Relaxed structures from a DFT study of interstitial H near the interface of amorphous Al2O3 on amorphous InGa3Zn2O8

They can include metastable forms and reference structures, such as a clean host or a free molecule. Learned potentials proposed many of the starting structures, and made any amorphous part.

A periodic cell (Al52Ga30HIn10O158Zn20, net moment 1 μB), relaxed in r2SCAN:
271
Lattice="11 0 0 0 11 0 0 0 25.3497" pbc="T T T"
Ga 8.351 3.915 0.226
O 7.857 9.382 0.207
O 0.271 9.91 0.275
In 2.497 3.907 0.443
Zn 7.566 0.339 0.709
Zn 3.591 0.672 0.682
O 5.583 7.2 0.69
Ga 9.574 9.094 0.919
Ga 5.526 5.24 0.956
Ga 3.436 7.354 0.992
O 3.67 5.478 1.147
O 8.945 5.477 1.13
O 5.775 3.199 1.201
In 10.982 6.196 1.249
O 1.51 7.734 1.184
O 8.967 2.829 1.601
O 2.978 2.284 1.667
Zn 10.91 2.859 1.704
O 3.283 10.081 1.705
O 0.347 0.979 1.772
Zn 1.424 9.717 1.901
O 8.973 10.563 2.11
O 6.254 0.354 2.162
O 0.792 4.454 2.303
O 9.855 7.802 2.319
Ga 6.026 2.097 2.612
Zn 8.289 6.399 2.746
O 6 5.514 2.786
O 3.93 7.813 2.775
O 7.248 7.998 3.076
Ga 10.261 0.373 3.174
Zn 8.696 3.667 3.281
Ga 5.618 7.285 3.347
Ga 2.811 2.003 3.449
Ga 3.845 9.843 3.428
In 7.273 10.015 3.444
O 0.365 9.827 3.6
O 0.938 6.71 3.838
O 4.632 2.537 3.853
O 7.27 2.456 3.927
Zn 4.769 4.574 3.897
Ga 10.702 8.064 3.955
O 2.865 0.328 4.108
Ga 1.258 4.803 4.06
O 9.992 1.887 4.265
O 8.719 5.25 4.289
Zn 2.783 7.126 4.302
O 5.412 9.74 4.376
O 1.741 2.939 4.571
O 3.095 5.208 4.658
O 8.681 10.691 4.871
O 2.947 8.894 5.033
Zn 1.605 10.333 5.113
Ga 8.298 1.53 5.204
O 5.168 7.198 5.171
Ga 5.469 2.44 5.554
O 5.888 4.25 5.607
O 10.067 8.002 5.654
O 0.513 4.708 5.805
Zn 10.691 2.918 5.855
Ga 4.622 8.837 5.961
O 6.635 1.12 6.069
In 7.813 4.986 6.192
Zn 4.806 5.829 6.423
O 8.733 2.881 6.494
In 2.439 3.871 6.512
Zn 10.748 6.315 6.606
In 9.107 9.572 6.645
O 4.027 2.417 6.729
O 0.589 10.315 6.701
O 4.543 10.427 6.99
O 7.083 9.14 7.172
O 0.949 2.482 7.436
Ga 6.328 10.806 7.367
O 9.19 5.724 7.498
O 1.285 7.056 7.554
Zn 1.573 0.635 7.688
O 6.331 5.954 7.653
O 3.621 5.085 7.757
O 4.226 8.019 7.767
Ga 0.857 8.776 7.778
O 8.819 0.268 7.982
Ga 4.441 1.909 8.443
In 8.037 2.223 8.482
O 10.109 8.97 8.536
O 6.127 1.159 8.686
Zn 2.899 6.716 8.678
In 6.201 7.796 8.737
Ga 3.874 9.755 8.665
O 3.144 0.717 8.879
O 2.057 9.461 8.943
Ga 5.477 4.805 8.983
Ga 0.361 2.706 9.203
O 7.149 3.984 9.208
Zn 8.806 5.119 9.266
O 9.645 3.175 9.587
O 5.5 9.665 9.62
Ga 9.627 10.791 9.638
O 0.233 0.841 9.706
O 4.491 3.274 9.669
O 1.585 3.885 9.934
O 7.841 7.299 9.926
O 4.928 6.291 9.967
Ga 9.578 7.882 9.952
Zn 1.904 0.015 10.33
O 10.177 6.215 10.348
Zn 6.324 0.192 10.534
O 8.243 0.848 10.517
O 2.32 6.907 10.735
Ga 3.102 3.287 10.864
O 9.838 9.434 11.024
In 0.841 5.407 11.232
O 3.022 9.811 11.315
O 2.46 1.685 11.547
In 9.263 2.294 11.648
Ga 4.245 6.447 11.696
Zn 7.62 6.526 11.697
O 5.36 1.047 12.015
O 3.509 4.665 12.049
Ga 2.18 8.363 11.969
O 10.678 3.741 12.141
H 9.236 4.721 12.092
O 8.253 4.715 12.193
O 5.911 7.033 12.41
Zn 3.773 0.115 12.511
O 10.384 0.943 12.868
Ga 1.175 1.369 12.874
Ga 9.82 9.118 12.874
O 8.409 7.904 12.995
O 0.599 8.328 13.017
O 3.421 7.513 13.073
O 0.777 5.637 13.341
Ga 6.222 1.868 13.373
O 8.09 2.142 13.539
O 6.059 3.699 13.593
Ga 6.65 8.31 13.568
O 2.092 10.939 13.559
Zn 4.186 4.198 13.754
O 6.495 10.106 13.803
Al 0.139 4.084 13.886
Al 7.839 4.121 13.866
O 1.315 2.756 13.997
Al 0.756 7.075 14.304
O 9.7 10.009 14.494
Ga 9.478 0.915 14.635
O 9.512 4.076 14.638
O 7.483 5.629 14.821
Al 3.757 7.533 14.878
O 4.217 5.731 15.035
O 5.535 1.425 15.102
O 5.788 7.647 15.146
O 3.467 9.31 15.191
Al 2.106 10.452 15.229
O 10.356 7.275 15.326
O 2.109 6.856 15.363
Al 6.453 10.888 15.351
O 3.311 3.452 15.477
Al 5.88 5.834 15.671
Al 8.795 6.498 15.734
Al 1.506 2.536 15.796
O 0.845 4.307 15.817
O 8.057 0.428 15.911
O 10.557 1.931 15.892
Al 2.549 5.15 15.854
O 2.329 0.989 16.047
Al 10.002 8.981 15.984
O 8.32 8.214 16.138
O 0.729 9.653 16.058
Al 4.804 2.729 16.169
Al 9.83 3.587 16.408
O 5.844 4.151 16.484
O 5.799 9.828 16.573
Al 6.66 8.239 16.782
Al 4.147 9.351 16.852
O 8.139 2.901 16.975
O 9.036 5.209 16.961
O 4.129 7.634 17.082
O 6.733 6.389 17.22
Al 7.359 4.454 17.388
Al 8.026 1.238 17.498
O 2.646 5.29 17.608
O 2.94 10.232 17.645
O 4.386 1.968 17.662
O 1.624 2.604 17.762
Al 1.204 9.638 17.799
Al 2.755 1.062 17.919
O 10.274 9.137 18.113
O 10.405 3.496 18.2
Al 2.922 6.961 18.164
O 1.483 7.973 18.258
O 6.613 0.635 18.355
Al 1.281 4.352 18.377
O 9.45 0.844 18.469
Al 0.008 1.83 18.531
O 6.948 8.555 18.512
O 0.977 0.245 18.578
O 0.211 5.752 18.591
Al 9.551 5.082 18.968
Al 7.337 6.85 18.975
Al 10.838 7.454 18.979
O 7.595 4.798 19.11
O 9.085 6.886 19.116
Al 5.214 1.572 19.218
Al 9.548 10.283 19.345
Al 6.457 10.064 19.446
O 4.767 9.374 19.594
O 3.465 0.968 19.67
O 3.532 6.798 19.791
O 6.049 2.914 20.14
O 1.966 4.266 20.092
O 6.033 6.452 20.112
O 0.555 1.929 20.244
O 8.065 10.161 20.238
Al 1.077 0.183 20.478
Al 6.219 4.705 20.542
O 5.764 0.464 20.633
Al 4.971 7.854 20.608
O 2.182 9.766 20.583
O 9.882 4.712 20.684
O 0.276 7.507 20.695
Al 3.863 10.495 20.673
O 10.538 10.342 20.769
Al 3.026 5.508 20.854
Al 1.386 3.044 21.265
O 4.45 4.599 21.394
Al 6.653 1.81 21.495
Al 1.811 8.177 21.541
O 6.336 8.677 21.502
Al 0.134 5.838 21.565
O 3.679 8.236 21.871
Al 7.706 9.616 21.891
O 8.333 2.362 21.96
O 7.267 4.89 22.035
O 1.89 6.272 21.958
Al 8.949 4.222 22.144
O 1.088 0.438 22.271
O 2.765 2.46 22.263
O 0.5 4 22.412
O 3.987 10.945 22.485
Al 10.71 10.205 22.595
Al 4.207 3.4 22.676
O 9.182 9.075 22.715
O 7.183 0.14 22.838
O 5.698 2.466 22.849
O 9.85 6.041 22.779
O 0.904 8.86 23.037
Al 2.56 0.837 23.056
Al 6.643 5.78 23.444
O 5.074 6.411 23.378
Al 8.537 1.411 23.471
Al 4.278 7.926 23.475
Al 5.452 10.828 23.52
Al 9.315 7.489 23.551
O 10.022 0.498 23.876
O 9.312 3.747 23.935
O 7.639 7.135 24.023
Al 0.077 3.974 24.087
O 5.467 9.155 24.105
O 4.094 3.505 24.432
O 2.954 8.034 24.627
O 2.143 0.56 24.706
Al 5.745 2.607 24.775
O 6.683 4.6 24.825
Al 1.126 8.408 24.783
O 5.156 0.876 24.899
O 7.568 1.934 24.869
O 0.958 5.181 24.997
O 10.336 7.718 24.984
O 0.55 2.603 25.095
Al 6.642 8.214 25.059
Al 0.438 0.761 25.247

A periodic cell (Al52Ga30HIn10O158Zn20, net moment 1 μB), relaxed in r2SCAN:
271
Lattice="11 0 0 0 11 0 0 0 25.3497" pbc="T T T"
Ga 8.36 3.923 0.23
O 7.873 9.389 0.202
O 0.281 9.908 0.273
In 2.503 3.905 0.45
Zn 7.591 0.348 0.73
Zn 3.607 0.672 0.695
O 5.585 7.191 0.677
Ga 9.584 9.094 0.922
Ga 5.532 5.234 0.96
Ga 3.442 7.35 0.996
O 8.953 5.479 1.136
O 5.792 3.199 1.204
O 3.676 5.474 1.15
O 1.518 7.734 1.184
In 10.992 6.195 1.262
O 8.972 2.829 1.598
O 2.993 2.284 1.67
Zn 10.914 2.858 1.709
O 3.295 10.075 1.702
O 0.354 0.979 1.77
Zn 1.436 9.713 1.902
O 8.982 10.562 2.12
O 6.267 0.357 2.169
O 0.807 4.448 2.299
O 9.859 7.802 2.313
Ga 6.03 2.099 2.62
O 6.003 5.517 2.788
Zn 8.293 6.406 2.752
O 3.932 7.809 2.776
O 7.244 8.009 3.047
Ga 10.274 0.373 3.177
Zn 8.702 3.669 3.282
Ga 5.622 7.29 3.346
Ga 3.849 9.844 3.43
Ga 2.818 2.008 3.454
In 7.283 10.018 3.466
O 0.372 9.826 3.593
O 0.933 6.707 3.82
O 4.638 2.543 3.859
O 7.275 2.464 3.929
Zn 4.77 4.582 3.904
Ga 10.699 8.066 3.953
O 2.862 0.329 4.101
Ga 1.262 4.802 4.062
O 9.994 1.892 4.254
O 8.718 5.252 4.288
Zn 2.772 7.131 4.308
O 5.416 9.749 4.378
O 1.747 2.945 4.569
O 3.096 5.217 4.666
O 8.684 10.697 4.899
O 2.951 8.9 5.025
Zn 1.605 10.337 5.114
Ga 8.299 1.536 5.203
O 5.182 7.212 5.167
Ga 5.467 2.452 5.566
O 5.889 4.261 5.614
O 10.031 7.998 5.629
O 0.506 4.706 5.802
Zn 10.691 2.914 5.851
Ga 4.624 8.844 5.963
O 6.637 1.135 6.081
In 7.806 5 6.194
Zn 4.799 5.852 6.415
O 8.738 2.877 6.497
In 2.428 3.878 6.526
Zn 10.738 6.327 6.587
O 4.02 2.428 6.729
In 9.118 9.581 6.683
O 0.562 10.297 6.682
O 4.53 10.441 6.976
O 7.076 9.161 7.175
O 0.938 2.461 7.418
O 1.343 7.039 7.449
Ga 6.31 10.816 7.372
O 9.182 5.745 7.492
Zn 1.541 0.61 7.684
O 6.317 5.993 7.656
Ga 0.859 8.735 7.745
O 3.641 5.085 7.756
O 4.217 8.032 7.765
O 8.815 0.253 8.085
Ga 4.42 1.916 8.444
In 8.019 2.236 8.48
O 10.12 8.836 8.451
O 6.108 1.171 8.685
Zn 2.878 6.707 8.695
In 6.18 7.827 8.744
Ga 3.857 9.771 8.65
O 3.123 0.72 8.868
Ga 5.433 4.824 8.947
O 2.036 9.479 8.898
O 7.112 4 9.148
Ga 0.356 2.721 9.185
Zn 8.755 5.133 9.244
O 9.649 3.241 9.547
O 5.473 9.698 9.621
O 0.219 0.881 9.732
O 4.485 3.281 9.671
O 1.591 3.946 9.813
Ga 9.56 10.948 9.79
Ga 9.51 7.908 9.896
O 4.844 6.301 9.962
O 7.77 7.367 9.98
Zn 1.864 10.988 10.303
O 10.021 6.228 10.418
Zn 6.293 0.239 10.538
O 8.189 1.023 10.587
O 2.092 6.918 10.629
Ga 3.052 3.325 10.808
O 9.81 9.475 10.979
In 0.732 5.393 11.169
O 2.957 9.789 11.314
O 2.442 1.708 11.484
In 9.159 2.637 11.644
Zn 7.832 6.346 11.69
Ga 4.405 6.359 11.747
Ga 2.155 8.286 11.893
O 5.297 1.008 12.045
O 3.466 4.673 12.037
O 0.041 3.514 12.082
O 8.176 4.486 12.13
O 6.056 6.864 12.441
Zn 3.634 0.168 12.471
Ga 1.052 1.496 12.735
O 10.251 1.098 12.818
Ga 9.837 9.101 12.814
O 3.476 7.475 12.966
O 8.475 7.848 12.966
O 0.605 8.326 13.03
O 0.623 5.658 13.314
Ga 6.146 1.834 13.393
O 1.928 0.014 13.491
Ga 6.718 8.252 13.511
O 5.872 3.659 13.648
O 7.987 2.194 13.656
Al 7.635 4.086 13.736
Al 0.346 4.011 13.809
Zn 3.988 4.096 13.757
O 6.552 10.045 13.788
O 1.523 2.726 13.994
Al 0.666 7.071 14.316
H 9.588 5.074 14.416
O 9.71 10.035 14.403
Ga 9.422 0.942 14.548
O 9.601 4.109 14.505
O 7.523 5.565 14.796
Al 3.732 7.505 14.769
O 4.194 5.71 15.009
O 5.532 1.378 15.134
O 5.778 7.615 15.095
O 3.368 9.278 15.118
Al 2.007 10.459 15.13
O 2.086 6.832 15.292
Al 6.479 10.851 15.322
O 10.258 7.259 15.362
O 3.321 3.443 15.563
Al 5.879 5.797 15.597
O 10.559 1.981 15.763
Al 1.571 2.509 15.796
O 0.861 4.288 15.77
O 8.085 0.376 15.9
Al 2.556 5.161 15.87
Al 8.636 6.588 15.916
Al 9.949 9.025 15.897
O 0.674 9.661 16.047
O 2.327 0.932 16.051
O 8.254 8.344 16.121
Al 4.836 2.71 16.184
Al 9.9 3.563 16.421
O 5.86 4.155 16.497
O 5.733 9.837 16.528
Al 6.568 8.262 16.756
Al 4.08 9.349 16.753
O 8.185 2.861 16.929
O 9.079 5.155 16.904
O 6.883 6.406 17.1
O 4.179 7.641 17.08
Al 7.404 4.396 17.354
Al 8.054 1.2 17.475
O 2.655 5.308 17.614
O 4.396 1.948 17.672
O 2.937 10.189 17.667
O 1.637 2.591 17.755
Al 1.184 9.627 17.788
Al 2.769 1.018 17.925
O 10.422 3.47 18.203
Al 2.964 6.979 18.171
O 1.5 7.952 18.219
O 10.306 9.13 18.17
O 6.632 0.617 18.334
Al 1.321 4.341 18.405
O 9.472 0.831 18.467
O 6.91 8.535 18.481
O 0.996 0.241 18.588
Al 0.031 1.816 18.566
O 0.227 5.725 18.594
Al 7.353 6.848 18.943
Al 9.569 5.063 18.968
O 9.1 6.871 19.038
Al 10.864 7.444 18.96
O 7.617 4.789 19.064
Al 5.229 1.557 19.223
Al 6.463 10.062 19.419
Al 9.563 10.272 19.366
O 4.798 9.361 19.645
O 3.482 0.941 19.678
O 3.548 6.796 19.801
O 6.069 2.911 20.127
O 1.994 4.251 20.104
O 6.043 6.43 20.06
O 8.064 10.103 20.225
O 0.579 1.926 20.263
Al 1.092 0.172 20.494
Al 6.226 4.696 20.535
O 5.805 0.465 20.624
Al 5 7.837 20.634
O 2.181 9.746 20.585
O 9.882 4.712 20.683
O 0.284 7.496 20.682
Al 3.861 10.466 20.689
O 10.536 10.369 20.795
Al 3.042 5.508 20.865
Al 1.406 3.039 21.287
O 4.467 4.593 21.389
Al 6.669 1.811 21.495
Al 1.819 8.167 21.55
Al 0.138 5.837 21.567
O 6.372 8.596 21.552
O 3.688 8.234 21.88
Al 7.713 9.589 21.895
O 8.347 2.359 21.966
O 7.276 4.895 22.024
O 1.896 6.268 21.958
Al 8.957 4.225 22.153
O 1.118 0.428 22.283
O 2.785 2.461 22.276
O 0.504 4.004 22.413
O 4.009 10.941 22.485
Al 10.722 10.204 22.613
Al 4.227 3.405 22.685
O 9.196 9.069 22.72
O 7.196 0.125 22.834
O 5.715 2.468 22.845
O 9.85 6.045 22.77
O 0.912 8.851 23.038
Al 2.586 0.835 23.07
Al 6.651 5.781 23.443
O 5.078 6.399 23.357
Al 8.543 1.392 23.471
Al 4.293 7.919 23.484
Al 5.469 10.823 23.532
Al 9.322 7.487 23.561
O 10.037 0.496 23.875
O 9.321 3.761 23.939
O 7.648 7.129 24.037
Al 0.086 3.975 24.093
O 5.476 9.152 24.117
O 4.109 3.508 24.438
O 2.962 8.024 24.627
O 2.16 0.559 24.715
Al 5.761 2.608 24.78
O 6.692 4.594 24.819
Al 1.134 8.4 24.787
O 5.161 0.882 24.896
O 7.58 1.925 24.865
O 0.967 5.183 24.998
O 10.349 7.713 24.986
O 0.561 2.602 25.093
Al 6.656 8.215 25.072
Al 0.454 0.761 25.254

A periodic cell (Al52Ga30HIn10O158Zn20, charge -1), relaxed in r2SCAN:
271
Lattice="11 0 0 0 11 0 0 0 25.3497" pbc="T T T"
Ga 8.336 3.921 0.246
O 7.844 9.375 0.22
O 0.254 9.907 0.276
In 2.473 3.911 0.46
Zn 7.564 0.331 0.708
Zn 3.567 0.68 0.684
O 5.577 7.205 0.729
Ga 9.565 9.083 0.928
Ga 5.509 5.239 0.964
Ga 3.412 7.358 0.996
O 5.764 3.195 1.211
O 3.655 5.483 1.151
O 8.941 5.474 1.16
O 1.491 7.737 1.186
In 10.977 6.188 1.26
O 8.948 2.831 1.62
O 2.973 2.289 1.674
Zn 10.894 2.846 1.731
O 3.29 10.07 1.683
O 0.334 0.967 1.778
Zn 1.427 9.745 1.888
O 8.98 10.558 2.106
O 6.267 0.355 2.168
O 0.796 4.44 2.31
O 9.866 7.797 2.328
Ga 6.053 2.099 2.617
O 6.01 5.511 2.784
Zn 8.306 6.392 2.796
O 3.923 7.814 2.77
O 7.264 8 3.067
Ga 10.261 0.354 3.199
Zn 8.703 3.674 3.306
Ga 5.625 7.294 3.305
Ga 3.862 9.825 3.407
In 7.294 10.016 3.448
Ga 2.855 2.017 3.46
O 0.399 9.83 3.599
O 0.983 6.7 3.814
O 7.295 2.442 3.938
O 4.67 2.545 3.864
Zn 4.821 4.58 3.939
Ga 10.757 8.059 3.937
O 2.908 0.328 4.074
Ga 1.29 4.795 4.065
O 10.034 1.893 4.267
O 8.72 5.239 4.328
Zn 2.817 7.118 4.335
O 5.434 9.727 4.349
O 1.779 2.938 4.578
O 3.127 5.198 4.66
O 8.748 10.688 4.831
O 2.979 8.9 5.022
O 5.168 7.198 5.133
Zn 1.662 10.361 5.106
Ga 8.349 1.523 5.214
Ga 5.536 2.433 5.56
O 5.939 4.248 5.629
O 10.096 7.984 5.611
O 0.554 4.716 5.806
Zn 10.73 2.927 5.893
O 6.681 1.079 6.038
Ga 4.654 8.837 5.954
In 7.845 4.964 6.276
Zn 4.84 5.868 6.426
O 8.787 2.863 6.491
In 2.488 3.87 6.523
Zn 10.812 6.336 6.625
In 9.171 9.552 6.615
O 4.094 2.425 6.727
O 0.699 10.307 6.697
O 4.589 10.429 6.959
O 7.148 9.149 7.146
O 1.031 2.507 7.429
Ga 6.366 10.792 7.374
O 9.248 5.758 7.498
O 1.415 7.066 7.472
O 6.364 6.032 7.627
O 3.675 5.093 7.741
Zn 1.578 0.633 7.772
O 4.285 8.031 7.761
Ga 0.98 8.775 7.773
O 8.981 0.26 7.896
Ga 4.52 1.927 8.443
O 10.2 8.891 8.402
In 8.151 2.167 8.518
O 6.208 1.178 8.65
Zn 2.956 6.708 8.724
Ga 3.936 9.772 8.656
In 6.266 7.824 8.757
O 3.247 0.707 8.862
O 7.223 3.997 8.932
Ga 5.547 4.827 8.948
O 2.137 9.444 8.999
Ga 0.457 2.717 9.232
Zn 8.922 5.046 9.266
O 0.415 0.811 9.542
O 9.737 3.168 9.514
O 4.572 3.305 9.649
O 5.597 9.723 9.557
Ga 9.784 10.79 9.572
O 1.685 3.946 9.867
O 4.954 6.297 9.944
O 7.912 7.349 9.929
Ga 9.666 7.858 9.85
O 10.296 6.196 10.171
Zn 2.121 0.072 10.42
O 8.364 0.797 10.388
Zn 6.395 0.266 10.543
Ga 3.175 3.322 10.848
O 2.336 6.887 10.752
O 10.002 9.4 10.853
In 0.813 5.349 11.228
O 3.196 9.806 11.388
O 2.474 1.762 11.479
Ga 4.311 6.45 11.7
In 9.311 2.124 11.776
Zn 7.837 6.824 11.805
O 5.469 1.153 11.987
Ga 2.231 8.382 11.966
O 7.711 3.372 12.124
O 10.826 3.546 12.056
O 3.597 4.666 12.058
O 10.646 0.502 12.402
H 8.643 5.61 12.447
O 5.981 7.091 12.358
Ga 1.284 1.268 12.814
Ga 9.955 9.588 12.751
Zn 4.208 10.815 12.792
O 8.322 8.485 12.884
O 0.625 8.399 12.996
Ga 6.532 2.144 13.128
O 3.472 7.505 13.064
O 0.636 5.598 13.31
O 8.176 1.275 13.543
Ga 6.554 8.427 13.534
Al 7.843 4.474 13.56
O 2.309 10.963 13.581
Al 0.044 3.985 13.8
Zn 4.213 4.176 13.78
O 5.904 10.121 13.795
O 6.099 3.826 13.882
O 1.114 2.571 14.044
Al 0.666 7.077 14.231
O 9.379 3.92 14.505
O 9.817 10.106 14.568
O 7.512 5.797 14.764
Ga 9.282 0.844 14.927
Al 3.712 7.506 14.877
O 5.484 1.543 15.086
O 4.193 5.736 15.055
O 5.761 7.683 15.139
O 3.384 9.252 15.236
Al 2.078 10.441 15.22
O 2.039 6.81 15.276
O 10.304 7.278 15.313
Al 6.261 10.998 15.305
O 3.224 3.452 15.458
Al 5.887 5.848 15.627
Al 1.448 2.504 15.808
O 0.734 4.256 15.776
Al 2.468 5.133 15.821
Al 8.726 6.577 15.814
O 10.45 1.876 16.029
Al 10.022 8.986 15.958
O 7.881 0.288 16.068
O 2.259 0.957 16.093
O 0.744 9.615 16.102
Al 4.777 2.775 16.159
O 8.32 8.314 16.159
Al 9.76 3.576 16.353
O 5.778 4.225 16.563
O 5.708 9.872 16.566
Al 6.638 8.323 16.746
O 8.994 5.179 16.912
Al 4.087 9.325 16.867
O 8.072 2.865 16.998
O 4.09 7.609 17.106
O 6.788 6.452 17.167
Al 7.325 4.43 17.383
Al 7.922 1.22 17.567
O 2.555 5.281 17.58
O 4.323 2.022 17.678
O 2.93 10.229 17.715
O 1.564 2.603 17.765
Al 1.193 9.631 17.837
Al 2.713 1.068 17.924
O 10.344 3.506 18.202
Al 2.883 6.93 18.167
O 10.266 9.134 18.174
O 1.46 7.957 18.285
O 6.509 0.654 18.424
Al 1.213 4.338 18.378
O 9.366 0.832 18.521
Al 10.933 1.823 18.499
O 6.891 8.594 18.499
O 0.927 0.246 18.59
O 0.164 5.752 18.616
Al 7.295 6.881 18.929
Al 9.505 5.074 18.965
Al 10.801 7.46 18.984
O 7.559 4.801 19.099
O 9.041 6.887 19.085
Al 5.135 1.607 19.24
Al 6.399 10.094 19.441
Al 9.493 10.266 19.373
O 3.412 0.987 19.696
O 4.742 9.377 19.661
O 3.5 6.779 19.796
O 1.927 4.256 20.093
O 6.007 6.467 20.088
O 0.495 1.936 20.235
O 6.003 2.936 20.155
O 7.997 10.129 20.265
Al 1.02 0.194 20.478
Al 6.197 4.727 20.532
Al 4.936 7.846 20.631
O 2.135 9.776 20.604
O 5.703 0.487 20.685
O 9.829 4.722 20.691
O 0.221 7.517 20.709
Al 3.817 10.512 20.694
O 10.481 10.356 20.798
Al 2.98 5.5 20.858
Al 1.34 3.035 21.261
O 4.416 4.619 21.414
Al 6.604 1.836 21.501
Al 1.768 8.175 21.546
Al 0.084 5.843 21.556
O 6.286 8.616 21.602
O 3.63 8.209 21.886
Al 7.653 9.587 21.918
O 8.29 2.36 21.981
O 7.234 4.9 22.04
O 1.837 6.263 21.955
Al 8.918 4.225 22.159
O 1.046 0.456 22.279
O 2.731 2.472 22.274
O 0.447 3.983 22.413
O 3.939 10.933 22.514
Al 10.674 10.207 22.607
Al 4.173 3.415 22.691
O 9.147 9.07 22.734
O 9.819 6.043 22.788
O 7.151 0.116 22.872
O 5.667 2.482 22.867
O 0.872 8.865 23.047
Al 2.519 0.847 23.064
O 5.045 6.406 23.433
Al 8.488 1.381 23.474
Al 6.618 5.782 23.456
Al 4.257 7.928 23.482
Al 5.416 10.821 23.535
Al 9.288 7.487 23.565
O 9.986 0.493 23.892
O 9.281 3.77 23.953
O 7.617 7.129 24.048
Al 0.048 3.972 24.093
O 5.428 9.157 24.148
O 4.066 3.507 24.45
O 2.929 8.031 24.631
O 2.111 0.572 24.716
Al 5.723 2.607 24.786
O 6.668 4.601 24.84
Al 1.104 8.406 24.787
O 5.132 0.881 24.907
O 7.548 1.93 24.88
O 0.941 5.177 24.999
O 10.318 7.711 24.993
O 0.513 2.605 25.11
Al 6.619 8.213 25.078
Al 0.405 0.764 25.255
